Relaxed structures from a DFT study of Si on Ge's site at the 90° Shockley partial in Ge (Fd-3m)

They can include metastable forms and reference structures, such as a clean host or a free molecule. Learned potentials proposed many of the starting structures, and made any amorphous part.

The defect in the dipole's cell (Ge575Si, charge +2), relaxed in r2SCAN:
576
Lattice="19.6782 -19.7375 0.0104 21.9969 19.7375 -0.0297 0 0 16.0607" pbc="T T T"
Ge 20.498 -16.854 0.015
Ge 22.783 -16.02 0.014
Ge 15.728 -13.565 0.011
Ge 22.689 -13.557 0.009
Ge 18.047 -12.738 0.013
Ge 24.971 -12.695 0.006
Ge 11.007 -10.297 0.015
Ge 18.016 -10.268 0.009
Ge 24.945 -10.25 0.002
Ge 20.339 -9.452 0.006
Ge 20.373 -6.986 0.007
Ge 15.73 -6.161 0.002
Ge 22.697 -6.166 0.002
Ge 29.579 -6.195 0.012
Ge 8.614 -6.146 0.008
Ge 29.623 -3.75 0.02
Ge 8.528 -3.669 -0.002
Ge 15.834 -3.69 0.004
Ge 22.809 -3.701 0.004
Ge 3.831 -2.881 0.021
Ge 18.207 -2.882 0.001
Ge 25.141 -2.881 -0.007
Ge 18.524 -0.427 0.009
Ge 1.127 0.412 0.03
Ge 35.519 2.814 -0.001
Ge 7.671 2.917 -0.004
Ge 21.157 2.868 0
Ge 14.359 3.017 0.015
Ge 30.623 3.583 0.035
Ge 23.503 3.696 -0.004
Ge 37.822 3.704 -0.007
Ge 16.662 3.76 0.002
Ge 30.651 6.087 0.011
Ge 16.724 6.199 0.006
Ge 23.616 6.16 -0.003
Ge 32.998 6.935 -0.013
Ge 19.03 6.999 -0.003
Ge 25.956 6.969 -0.002
Ge 25.987 9.441 -0.004
Ge 12.159 9.456 -0.015
Ge 19.052 9.451 0.001
Ge 14.458 10.257 0.017
Ge 21.356 10.274 -0.008
Ge 28.319 10.257 0.007
Ge 14.432 12.693 0.048
Ge 21.319 12.735 -0.01
Ge 28.292 12.736 -0.005
Ge 16.725 13.5 -0.015
Ge 23.625 13.558 -0.012
Ge 23.522 16.022 -0.014
Ge 18.891 16.83 -0.021
Ge 31.943 -3.001 0.117
Ge 3.491 -0.415 0.082
Ge 7.949 0.447 0.073
Ge 13.927 0.639 0.274
Ge 32.488 -0.655 0.671
Ge 11.604 0.646 1.304
Ge 34.797 -0.639 1.72
Ge 11.042 2.999 1.841
Ge 12.198 -6.085 1.943
Ge 12.234 -3.58 1.876
Ge 24.344 0.401 1.934
Ge 8.716 7.065 1.938
Ge 17.039 -16.855 2.02
Ge 19.336 -16.017 2.023
Ge 19.227 -13.555 2.017
Ge 26.121 -13.526 1.998
Ge 14.501 -12.795 2.017
Ge 21.532 -12.734 2.014
Ge 14.499 -10.297 2.009
Ge 21.498 -10.272 2.011
Ge 28.376 -10.25 1.981
Ge 16.837 -9.464 2.018
Ge 30.692 -9.497 2.001
Ge 9.839 -9.438 2.024
Ge 23.803 -9.442 2.011
Ge 30.684 -7.078 2.005
Ge 16.873 -6.983 2.022
Ge 23.834 -6.986 2.009
Ge 9.845 -6.928 2.012
Ge 19.218 -6.171 2.016
Ge 26.146 -6.173 2.001
Ge 5.033 -3.691 2.034
Ge 19.329 -3.701 2.021
Ge 26.245 -3.717 2.002
Ge 35.225 -3.028 2.007
Ge 21.678 -2.878 2.008
Ge 28.559 -2.917 2.036
Ge 7.356 -2.83 2.043
Ge 14.678 -2.818 1.988
Ge 28.812 -0.454 1.953
Ge 21.972 -0.42 1.989
Ge 17.492 0.419 2.039
Ge 39.365 0.416 1.985
Ge 4.261 2.887 2.015
Ge 17.721 2.878 2.015
Ge 24.663 2.857 1.992
Ge 34.171 3.529 1.996
Ge 27.057 3.641 1.985
Ge 20.042 3.698 2.008
Ge 6.508 3.767 1.98
Ge 13.273 3.894 1.996
Ge 27.133 6.125 1.994
Ge 34.157 6.052 1.99
Ge 20.151 6.159 2.007
Ge 13.299 6.3 2.01
Ge 29.493 6.919 2.035
Ge 15.61 7.033 2.011
Ge 22.47 6.986 2.003
Ge 29.509 9.424 2.013
Ge 15.61 9.464 2.022
Ge 22.505 9.452 2.004
Ge 17.907 10.273 2.007
Ge 24.826 10.273 2.001
Ge 17.869 12.72 2.006
Ge 24.799 12.743 1.999
Ge 20.158 13.549 1.999
Ge 27.119 13.575 2.002
Ge 20.046 16.004 1.987
Ge 22.33 16.842 1.99
Ge 22.013 19.309 2
Ge 32.974 -6.285 2.097
Ge 32.957 -3.861 2.147
Ge 15.178 -0.387 2.086
Ge 4.667 0.433 2.087
Ge 31.714 2.755 2.107
Ge 7.081 -0.358 2.197
Ge 31.107 0.344 2.407
Ge 11.74 -0.359 3.606
Ge 35.76 0.35 3.823
Ge 11.13 -2.767 3.91
Ge 38.173 -0.44 3.935
Ge 27.669 0.376 3.932
Ge 9.888 3.851 3.862
Ge 9.871 6.275 3.923
Ge 20.506 -16.85 4.031
Ge 22.789 -16.013 4.032
Ge 15.722 -13.582 4.019
Ge 22.684 -13.557 4.023
Ge 18.042 -12.75 4.022
Ge 24.975 -12.731 4.016
Ge 11.006 -10.305 4.026
Ge 18.017 -10.281 4.021
Ge 24.936 -10.283 4.014
Ge 20.339 -9.461 4.018
Ge 27.231 -9.469 3.997
Ge 13.333 -9.43 4.008
Ge 20.376 -6.995 4.018
Ge 27.235 -7.04 4.008
Ge 13.35 -6.925 3.985
Ge 29.547 -6.311 4.01
Ge 22.696 -6.169 4.014
Ge 8.684 -6.059 4.03
Ge 15.712 -6.133 4.026
Ge 29.575 -3.905 4.024
Ge 36.334 -3.777 4.042
Ge 15.79 -3.65 4.035
Ge 22.807 -3.708 4.012
Ge 8.669 -3.536 4.024
Ge 3.801 -2.89 4.031
Ge 18.184 -2.866 4.029
Ge 25.129 -2.888 4.004
Ge 3.473 -0.424 4.037
Ge 25.356 -0.429 3.981
Ge 1.146 0.421 4.011
Ge 20.876 0.41 4.032
Ge 28.168 2.809 4.031
Ge 35.484 2.822 3.977
Ge 14.294 2.906 3.981
Ge 21.17 2.868 4.013
Ge 7.619 3.017 4.014
Ge 16.606 3.708 4.016
Ge 23.518 3.692 4
Ge 37.806 3.685 3.988
Ge 16.7 6.164 4.019
Ge 23.627 6.163 4.006
Ge 32.998 6.923 4.008
Ge 19.011 6.976 4.011
Ge 25.971 6.975 3.999
Ge 12.161 7.067 4.014
Ge 19.04 9.431 4.011
Ge 12.153 9.486 4.02
Ge 26.006 9.456 4.003
Ge 14.468 10.24 4.04
Ge 21.344 10.263 4.01
Ge 28.343 10.291 4.012
Ge 21.31 12.725 4.007
Ge 28.34 12.789 4.004
Ge 16.723 13.515 4.024
Ge 23.614 13.548 4.004
Ge 23.501 16.009 3.997
Ge 18.902 16.842 3.997
Ge 18.504 -0.411 4.087
Ge 14.034 0.443 4.064
Ge 30.611 3.571 4.142
Ge 30.645 6.077 4.076
Ge 14.45 12.663 4.072
Ge 31.805 -3.009 4.174
Ge 8.045 0.627 4.3
Ge 31.243 -0.657 4.712
Ge 10.357 0.635 5.34
Ge 28.921 -0.649 5.744
Ge 34.895 -0.456 5.947
Ge 39.349 0.407 5.94
Ge 10.921 2.977 5.871
Ge 17.011 -16.864 6.031
Ge 19.316 -16.03 6.036
Ge 19.216 -13.565 6.034
Ge 26.119 -13.511 6.039
Ge 14.549 -12.742 6.027
Ge 21.523 -12.744 6.032
Ge 14.524 -10.263 6.013
Ge 21.488 -10.283 6.029
Ge 28.384 -10.26 6
Ge 23.792 -9.461 6.021
Ge 30.686 -9.466 6.036
Ge 9.838 -9.446 6.035
Ge 16.856 -9.448 6.025
Ge 16.889 -6.977 6.023
Ge 23.816 -7.009 6.024
Ge 30.681 -7.044 6.042
Ge 9.844 -6.94 6.033
Ge 19.23 -6.169 6.024
Ge 26.122 -6.209 6.015
Ge 12.191 -6.093 6.009
Ge 26.186 -3.771 6.018
Ge 5.015 -3.712 6.028
Ge 19.346 -3.705 6.024
Ge 12.22 -3.59 5.984
Ge 28.489 -3.027 6.005
Ge 21.693 -2.878 6.021
Ge 35.173 -2.926 6.026
Ge 7.318 -2.824 6.02
Ge 21.991 -0.423 6.033
Ge 24.325 0.417 6.011
Ge 4.266 2.9 6.029
Ge 17.706 2.872 6.027
Ge 24.641 2.871 6.019
Ge 13.232 3.738 5.997
Ge 20.039 3.69 6.017
Ge 27.013 3.681 6.016
Ge 34.312 3.663 6.022
Ge 6.519 3.789 6.043
Ge 34.227 6.14 6.012
Ge 13.267 6.184 6.007
Ge 20.148 6.156 6.02
Ge 27.115 6.152 6.019
Ge 8.731 7.044 5.957
Ge 15.575 6.984 6.028
Ge 22.472 6.977 6.014
Ge 15.596 9.425 6.044
Ge 22.504 9.443 6.015
Ge 29.5 9.448 6.028
Ge 17.899 10.239 6.02
Ge 24.825 10.26 6.012
Ge 17.872 12.685 6.016
Ge 24.793 12.73 6.009
Ge 20.153 13.549 6.013
Ge 27.111 13.557 6.01
Ge 20.057 16.011 6.008
Ge 22.342 16.847 6.008
Ge 22.034 19.317 5.982
Ge 32.982 -6.271 6.085
Ge 32.955 -3.848 6.139
Ge 14.633 -2.818 6.067
Ge 6.801 -0.386 6.13
Ge 4.498 0.429 6.069
Ge 17.32 0.425 6.095
Ge 31.989 2.796 6.133
Ge 29.468 6.959 6.05
Ge 14.895 -0.349 6.203
Ge 32.617 0.383 6.428
Ge 10.226 -0.392 7.62
Ge 27.954 0.339 7.847
Ge 10.852 -2.805 7.917
Ge 36.041 0.378 7.921
Ge 9.889 3.838 7.912
Ge 20.498 -16.854 8.046
Ge 22.783 -16.02 8.045
Ge 15.729 -13.564 8.041
Ge 22.689 -13.557 8.04
Ge 18.048 -12.737 8.043
Ge 24.971 -12.696 8.037
Ge 11.007 -10.297 8.045
Ge 18.017 -10.267 8.039
Ge 24.945 -10.25 8.033
Ge 13.343 -9.455 8.023
Ge 20.339 -9.451 8.037
Ge 27.249 -9.436 8.008
Ge 13.376 -6.966 8
Ge 20.374 -6.985 8.038
Ge 27.271 -6.994 8.024
Ge 15.73 -6.161 8.032
Ge 22.699 -6.166 8.032
Ge 29.579 -6.195 8.044
Ge 8.614 -6.146 8.038
Ge 36.323 -3.8 8.009
Ge 8.528 -3.67 8.029
Ge 15.834 -3.69 8.034
Ge 22.811 -3.701 8.035
Ge 18.207 -2.881 8.031
Ge 25.144 -2.881 8.025
Ge 18.524 -0.427 8.039
Ge 25.528 -0.435 7.956
Ge 38.342 -0.437 7.983
Ge 20.858 0.412 8.018
Ge 28.213 2.808 7.983
Ge 35.52 2.817 8.031
Ge 7.671 2.916 8.026
Ge 21.157 2.868 8.03
Ge 14.359 3.017 8.046
Ge 23.503 3.696 8.026
Ge 37.823 3.705 8.024
Ge 16.662 3.761 8.033
Ge 30.652 6.085 8.042
Ge 16.723 6.2 8.037
Ge 23.616 6.16 8.027
Ge 9.863 6.26 7.966
Ge 32.998 6.934 8.018
Ge 12.164 7.033 8.009
Ge 19.03 6.999 8.028
Ge 25.956 6.969 8.028
Ge 25.987 9.441 8.026
Ge 12.159 9.455 8.016
Ge 19.051 9.45 8.032
Ge 21.355 10.274 8.023
Ge 28.319 10.257 8.037
Ge 21.319 12.736 8.021
Ge 28.292 12.736 8.025
Ge 16.725 13.5 8.014
Ge 23.625 13.558 8.018
Ge 23.521 16.023 8.018
Ge 18.897 16.83 8.014
Ge 29.615 -3.749 8.054
Ge 3.83 -2.881 8.052
Ge 3.49 -0.415 8.113
Ge 1.126 0.412 8.061
Ge 7.948 0.447 8.103
Ge 30.624 3.581 8.066
Ge 14.461 10.25 8.052
Ge 14.435 12.683 8.084
Ge 31.925 -2.988 8.185
Ge 13.927 0.639 8.305
Ge 32.488 -0.645 8.708
Ge 11.604 0.646 9.334
Ge 34.798 -0.638 9.751
Ge 12.234 -3.58 9.906
Ge 11.042 2.998 9.872
Ge 19.227 -13.555 10.048
Ge 26.121 -13.526 10.029
Ge 14.501 -12.795 10.047
Ge 21.532 -12.733 10.045
Ge 14.499 -10.297 10.04
Ge 21.499 -10.272 10.042
Ge 28.377 -10.249 10.012
Ge 16.837 -9.464 10.049
Ge 30.692 -9.497 10.031
Ge 23.803 -9.442 10.041
Ge 30.685 -7.077 10.038
Ge 23.835 -6.986 10.04
Ge 9.845 -6.928 10.042
Ge 19.218 -6.171 10.046
Ge 26.146 -6.172 10.032
Ge 12.198 -6.085 9.973
Ge 26.246 -3.717 10.037
Ge 35.224 -3.027 10.037
Ge 21.678 -2.878 10.038
Ge 14.678 -2.818 10.018
Ge 28.815 -0.453 9.986
Ge 21.973 -0.421 10.019
Ge 24.345 0.401 9.964
Ge 39.366 0.416 10.017
Ge 4.261 2.887 10.046
Ge 17.721 2.878 10.045
Ge 24.663 2.857 10.022
Ge 34.171 3.529 10.029
Ge 27.057 3.642 10.015
Ge 20.043 3.698 10.039
Ge 6.509 3.767 10.011
Ge 13.273 3.894 10.027
Ge 27.133 6.125 10.025
Ge 34.158 6.052 10.021
Ge 20.151 6.159 10.037
Ge 13.299 6.3 10.041
Ge 15.61 7.033 10.045
Ge 22.47 6.986 10.033
Ge 8.716 7.065 9.968
Ge 29.509 9.424 10.043
Ge 22.505 9.452 10.034
Ge 17.907 10.273 10.039
Ge 24.826 10.273 10.031
Ge 17.869 12.72 10.036
Ge 24.799 12.743 10.03
Ge 20.158 13.549 10.03
Ge 27.119 13.575 10.032
Ge 20.046 16.004 10.024
Ge 22.33 16.842 10.024
Ge 22.013 19.309 10.032
Ge 17.039 -16.855 10.051
Ge 19.336 -16.017 10.054
Ge 9.839 -9.438 10.054
Ge 16.873 -6.983 10.052
Ge 32.975 -6.285 10.129
Ge 5.033 -3.691 10.065
Ge 19.329 -3.701 10.051
Ge 28.56 -2.916 10.074
Ge 7.356 -2.83 10.073
Ge 15.178 -0.387 10.117
Ge 4.668 0.433 10.118
Ge 17.492 0.419 10.069
Ge 31.713 2.756 10.142
Ge 29.493 6.92 10.065
Ge 15.611 9.464 10.059
Ge 32.956 -3.862 10.197
Ge 7.081 -0.358 10.227
Ge 31.108 0.345 10.446
Ge 11.74 -0.359 11.637
Ge 11.13 -2.767 11.94
Ge 35.756 0.347 11.857
Ge 9.888 3.851 11.893
Ge 15.721 -13.583 12.05
Ge 24.976 -12.73 12.047
Ge 24.937 -10.283 12.045
Ge 20.338 -9.461 12.048
Ge 27.232 -9.468 12.027
Ge 13.333 -9.43 12.038
Ge 20.375 -6.996 12.048
Ge 27.236 -7.039 12.039
Ge 13.35 -6.925 12.016
Ge 29.548 -6.309 12.042
Ge 22.695 -6.169 12.045
Ge 22.805 -3.708 12.042
Ge 25.127 -2.888 12.036
Ge 25.356 -0.429 12.012
Ge 38.17 -0.44 11.966
Ge 1.147 0.421 12.042
Ge 27.671 0.377 11.964
Ge 35.482 2.82 12.01
Ge 14.294 2.906 12.011
Ge 21.17 2.868 12.043
Ge 7.62 3.017 12.045
Ge 16.607 3.707 12.047
Ge 23.518 3.692 12.03
Ge 37.805 3.684 12.019
Ge 23.628 6.163 12.036
Ge 9.871 6.276 11.953
Ge 32.997 6.924 12.039
Ge 19.012 6.976 12.042
Ge 25.971 6.975 12.029
Ge 12.161 7.069 12.045
Ge 19.041 9.431 12.042
Ge 26.006 9.457 12.033
Ge 21.345 10.263 12.041
Ge 28.343 10.291 12.042
Ge 21.31 12.724 12.038
Ge 28.34 12.789 12.035
Ge 23.614 13.548 12.035
Ge 23.503 16.009 12.029
Ge 18.894 16.842 12.032
Ge 20.507 -16.85 12.061
Ge 22.789 -16.012 12.062
Ge 22.685 -13.557 12.054
Ge 18.042 -12.751 12.053
Ge 11.006 -10.304 12.057
Ge 18.017 -10.281 12.051
Ge 8.684 -6.059 12.06
Ge 15.712 -6.132 12.056
Ge 29.583 -3.903 12.06
Ge 36.324 -3.778 12.077
Ge 15.79 -3.65 12.065
Ge 8.67 -3.536 12.054
Ge 3.803 -2.89 12.062
Ge 18.184 -2.866 12.059
Ge 3.473 -0.424 12.067
Ge 18.504 -0.411 12.117
Ge 14.034 0.443 12.095
Ge 20.876 0.41 12.062
Ge 28.168 2.809 12.063
Ge 30.645 6.079 12.107
Ge 16.701 6.163 12.05
Ge 12.153 9.488 12.051
Ge 14.466 10.247 12.075
Ge 14.446 12.672 12.11
Ge 16.722 13.516 12.053
Ge 31.822 -3.023 12.241
Ge 30.609 3.574 12.174
Ge 8.045 0.628 12.33
Ge 31.244 -0.665 12.75
Ge 10.357 0.635 13.37
Ge 28.92 -0.653 13.776
Ge 10.922 2.978 13.901
Ge 14.523 -10.262 14.044
Ge 28.386 -10.256 14.031
Ge 26.12 -6.209 14.046
Ge 12.191 -6.093 14.039
Ge 26.184 -3.772 14.049
Ge 12.22 -3.59 14.015
Ge 28.487 -3.03 14.037
Ge 34.886 -0.465 13.978
Ge 24.324 0.417 14.041
Ge 39.348 0.407 13.97
Ge 24.64 2.872 14.05
Ge 13.232 3.739 14.028
Ge 20.039 3.69 14.047
Ge 27.011 3.682 14.047
Ge 34.227 6.142 14.043
Ge 13.267 6.185 14.037
Ge 20.148 6.156 14.05
Ge 27.115 6.153 14.049
Ge 8.733 7.047 13.987
Ge 22.472 6.976 14.044
Ge 22.504 9.443 14.046
Ge 17.899 10.24 14.05
Ge 24.826 10.26 14.043
Ge 17.871 12.686 14.046
Ge 24.793 12.73 14.04
Ge 20.153 13.548 14.043
Ge 27.111 13.557 14.041
Ge 20.056 16.011 14.038
Ge 22.34 16.847 14.038
Ge 22.034 19.317 14.012
Ge 17.011 -16.864 14.061
Ge 19.316 -16.03 14.066
Ge 19.216 -13.566 14.064
Ge 26.121 -13.509 14.069
Ge 14.549 -12.742 14.057
Ge 21.522 -12.745 14.062
Ge 21.487 -10.283 14.06
Ge 23.792 -9.461 14.051
Ge 30.689 -9.458 14.066
Ge 9.838 -9.445 14.066
Ge 16.856 -9.448 14.056
Ge 16.889 -6.977 14.053
Ge 23.815 -7.01 14.054
Ge 30.69 -7.035 14.072
Ge 9.844 -6.94 14.064
Ge 19.23 -6.169 14.054
Ge 32.982 -6.225 14.117
Ge 5.016 -3.712 14.059
Ge 19.344 -3.705 14.055
Ge 21.691 -2.878 14.051
Ge 35.136 -2.943 14.057
Ge 7.319 -2.824 14.05
Ge 14.633 -2.818 14.097
Ge 21.99 -0.423 14.063
Ge 4.499 0.43 14.1
Ge 17.321 0.425 14.125
Ge 4.266 2.901 14.059
Ge 17.707 2.871 14.058
Ge 34.311 3.665 14.053
Ge 6.521 3.791 14.074
Ge 15.575 6.985 14.058
Ge 29.467 6.96 14.08
Ge 15.596 9.427 14.075
Ge 29.5 9.449 14.058
Si 32.955 -3.843 14.169
Ge 6.801 -0.385 14.16
Ge 14.895 -0.349 14.233
Ge 31.988 2.8 14.163
Ge 32.614 0.388 14.46
Ge 10.226 -0.392 15.65
Ge 10.853 -2.805 15.947
Ge 27.952 0.339 15.876
Ge 36.037 0.373 15.949
Ge 9.89 3.839 15.942
Ge 27.249 -9.435 16.038
Ge 13.376 -6.966 16.031
Ge 36.315 -3.801 16.035
Ge 25.527 -0.435 15.986
Ge 38.34 -0.437 16.013
Ge 20.858 0.412 16.048
Ge 28.212 2.808 16.013
Ge 9.864 6.261 15.996
Ge 12.165 7.034 16.039
Ge 13.343 -9.455 16.054
Ge 27.271 -6.994 16.053
